Relaxed structures: I4/mcm Hf2Si(101) on Fm-3m Ir2P(110)

4 cells of Hf2Si(101) on 5 of Ir2P(110), with [1-1-1] along [001]; the film is strained by +4.5% and −5.0% in the plane and +0.6% along its normal. The learned potential PET-MAD placed the film on the substrate, for up to three pairs of terminations. DFT then relaxed up to 6 Å on each side of the interface, with the rest of the substrate held and the rest of the film rigid, and the same atoms of each slab alone.

The interface (48 Hf, 60 Ir, 30 P and 24 Si atoms), relaxed in r2SCAN+rVV10:
162
Lattice="0 5.531 0 -19.5549 0 0 0 0 35.84" pbc="T T F"
Ir -19.552 1.362 6.79
Ir -15.641 1.362 6.79
Ir -11.73 1.362 6.79
Ir -7.819 1.362 6.79
Ir -3.908 1.362 6.79
P -17.596 2.77 6.773
P -13.685 2.77 6.773
P -9.774 2.77 6.773
P -5.863 2.77 6.773
P -1.952 2.77 6.773
Ir -19.551 4.173 6.791
Ir -15.64 4.173 6.791
Ir -11.729 4.173 6.791
Ir -7.818 4.173 6.791
Ir -3.907 4.173 6.791
P -19.551 0.003 8.675
P -15.64 0.003 8.675
P -11.729 0.003 8.675
P -7.818 0.003 8.675
P -3.907 0.003 8.675
Ir -17.596 1.385 8.709
Ir -13.685 1.385 8.709
Ir -9.774 1.385 8.709
Ir -5.863 1.385 8.709
Ir -1.952 1.385 8.709
Ir -17.597 4.148 8.711
Ir -13.686 4.148 8.711
Ir -9.775 4.148 8.711
Ir -5.864 4.148 8.711
Ir -1.953 4.148 8.711
Ir -19.553 1.382 10.644
Ir -15.642 1.382 10.644
Ir -11.731 1.382 10.644
Ir -7.82 1.382 10.644
Ir -3.909 1.382 10.644
Ir -15.642 4.149 10.644
Ir -11.731 4.149 10.644
Ir -7.82 4.149 10.644
Ir -3.909 4.149 10.644
Ir 0.002 4.149 10.644
P -17.597 2.767 10.661
P -13.686 2.767 10.661
P -9.775 2.767 10.661
P -5.864 2.767 10.661
P -1.953 2.767 10.661
P -15.669 0.016 12.611
P -7.789 0.01 12.589
P -0.009 0.021 12.591
Ir -13.722 1.381 12.573
Ir -9.735 1.365 12.612
Ir -2.005 1.378 12.604
Ir -17.626 1.458 12.611
Ir -9.764 4.139 12.589
Ir -5.831 4.104 12.622
Ir -17.606 4.226 12.637
Ir -13.699 4.173 12.623
Ir -1.936 4.158 12.599
P -11.712 5.511 12.581
P -3.905 5.512 12.609
Ir -5.814 1.341 12.655
Ir -15.713 1.444 14.539
Ir -11.783 1.369 14.49
Ir -0.075 1.366 14.547
P -9.743 2.747 14.528
P -13.735 2.759 14.472
P -1.971 2.756 14.523
Ir -7.799 4.18 14.505
Ir -7.775 1.462 14.645
P -5.812 2.765 14.589
P -17.59 2.872 14.559
Ir -11.664 4.099 14.574
Ir -0.027 4.083 14.616
Ir -3.837 4.184 14.6
Ir -15.659 4.204 14.708
Ir -3.877 1.426 14.784
P -0.021 0.004 16.351
P -11.675 5.522 16.428
P -7.79 5.494 16.373
P -15.953 0.257 16.46
Ir -13.793 1.221 16.493
Ir -5.837 4.177 16.514
Ir -17.827 1.689 16.606
Ir -13.484 3.9 16.594
Ir -9.675 4.278 16.592
P -3.81 5.496 16.562
Ir -1.992 4.088 16.822
Ir -1.782 1.473 16.931
Ir -11.286 2.23 16.985
Ir -6.757 1.565 17.615
Ir -16.348 3.941 17.706
Hf -4.179 2.636 18.102
Hf -18.96 3.816 18.203
Hf -9.393 1.136 18.334
Si -14.734 2.438 18.446
Si -0.051 1.179 18.625
Si -5.14 5.437 18.61
Hf -14.07 5.27 18.666
Si -10.13 3.925 18.84
Hf -7.369 3.937 18.859
Hf -16.971 1.065 19.134
Hf -2.443 5.404 19.088
Hf -12.272 2.537 19.323
Hf -1.812 2.723 20.186
Hf -6.738 1.351 20.327
Hf -16.45 3.96 20.389
Hf -11.603 5.45 20.546
Si -4.085 1.288 20.71
Si -18.74 2.545 20.686
Si -8.941 5.331 20.73
Si -13.835 3.989 20.973
Hf -4.775 4.018 20.965
Hf -19.423 5.289 20.986
Hf -14.552 1.223 21.146
Hf -9.663 2.529 21.139
Hf -17.097 1.133 22.436
Hf -7.271 3.902 22.421
Hf -2.411 5.3 22.4
Hf -12.171 2.516 22.528
Si -3.11 2.543 22.694
Si -7.974 1.13 22.784
Si -17.792 3.897 22.781
Si -12.902 5.285 22.855
Hf -0.467 2.403 23.141
Hf -5.339 1.031 23.169
Hf -10.213 5.171 23.199
Hf -15.149 3.776 23.275
Hf -14.577 1.18 24.412
Hf -9.688 2.563 24.412
Hf -4.799 3.945 24.412
Hf -19.465 5.328 24.412
Si -11.923 1.063 24.847
Si -7.035 2.445 24.847
Si -2.146 3.828 24.847
Si -16.812 5.211 24.847
Hf -2.849 1.059 25.171
Hf -17.515 2.442 25.171
Hf -12.627 3.824 25.171
Hf -7.738 5.207 25.171
Hf -5.378 1.027 26.546
Hf -0.489 2.409 26.546
Hf -15.155 3.792 26.546
Hf -10.267 5.175 26.546
Si -15.859 1 26.83
Si -10.97 2.383 26.83
Si -6.082 3.766 26.83
Si -1.193 5.149 26.83
Hf -13.22 0.888 27.305
Hf -8.331 2.271 27.305
Hf -3.442 3.654 27.305
Hf -18.109 5.037 27.305
Hf -2.89 0.995 28.433
Hf -17.557 2.378 28.433
Hf -12.668 3.761 28.433
Hf -7.779 5.143 28.433
Si -0.242 0.994 29.041
Si -14.908 2.377 29.041
Si -10.019 3.76 29.041
Si -5.131 5.143 29.041
Hf -10.653 0.958 29.133
Hf -5.764 2.341 29.133
Hf -0.875 3.724 29.133
Hf -15.541 5.106 29.133

The strained slab of I4/mcm Hf2Si(101) alone (48 Hf and 24 Si atoms), relaxed in r2SCAN+rVV10:
72
Lattice="0 5.531 0 -19.5549 0 0 0 0 24" pbc="T T F"
Hf -9.274 1.23 6.691
Hf -4.385 2.613 6.691
Hf -19.052 3.996 6.691
Hf -14.163 5.379 6.691
Si -0.183 1.257 6.797
Si -14.849 2.64 6.797
Si -9.96 4.022 6.797
Si -5.071 5.405 6.797
Hf -17.074 1.216 7.37
Hf -12.185 2.599 7.37
Hf -7.297 3.982 7.37
Hf -2.408 5.365 7.37
Hf -6.746 1.325 8.498
Hf -1.858 2.708 8.498
Hf -16.524 4.091 8.498
Hf -11.635 5.473 8.498
Si -4.098 1.195 8.969
Si -18.764 2.578 8.969
Si -13.876 3.96 8.969
Si -8.987 5.343 8.969
Hf -14.573 1.182 9.276
Hf -9.684 2.565 9.276
Hf -4.795 3.947 9.276
Hf -19.461 5.33 9.276
Hf -17.105 1.154 10.645
Hf -12.216 2.537 10.645
Hf -7.327 3.92 10.645
Hf -2.438 5.303 10.645
Si -8.022 1.138 10.959
Si -3.133 2.521 10.959
Si -17.799 3.904 10.959
Si -12.91 5.286 10.959
Hf -5.374 1.048 11.39
Hf -0.485 2.431 11.39
Hf -15.151 3.813 11.39
Hf -10.263 5.196 11.39
Hf -14.595 1.2 12.602
Hf -9.706 2.583 12.602
Hf -4.817 3.965 12.602
Hf -19.483 5.348 12.602
Si -11.941 1.082 13.036
Si -7.053 2.465 13.036
Si -2.164 3.848 13.036
Si -16.83 5.231 13.036
Hf -2.867 1.079 13.361
Hf -17.534 2.462 13.361
Hf -12.645 3.844 13.361
Hf -7.756 5.227 13.361
Hf -5.396 1.046 14.735
Hf -0.507 2.429 14.735
Hf -15.173 3.812 14.735
Hf -10.284 5.195 14.735
Si -15.877 1.02 15.02
Si -10.989 2.403 15.02
Si -6.1 3.786 15.02
Si -1.211 5.168 15.02
Hf -13.238 0.908 15.495
Hf -8.349 2.291 15.495
Hf -3.46 3.674 15.495
Hf -18.127 5.056 15.495
Hf -2.908 1.015 16.623
Hf -17.575 2.398 16.623
Hf -12.686 3.78 16.623
Hf -7.797 5.163 16.623
Si -0.26 1.014 17.231
Si -14.926 2.397 17.231
Si -10.037 3.78 17.231
Si -5.149 5.162 17.231
Hf -10.671 0.978 17.323
Hf -5.782 2.361 17.323
Hf -0.893 3.743 17.323
Hf -15.559 5.126 17.323
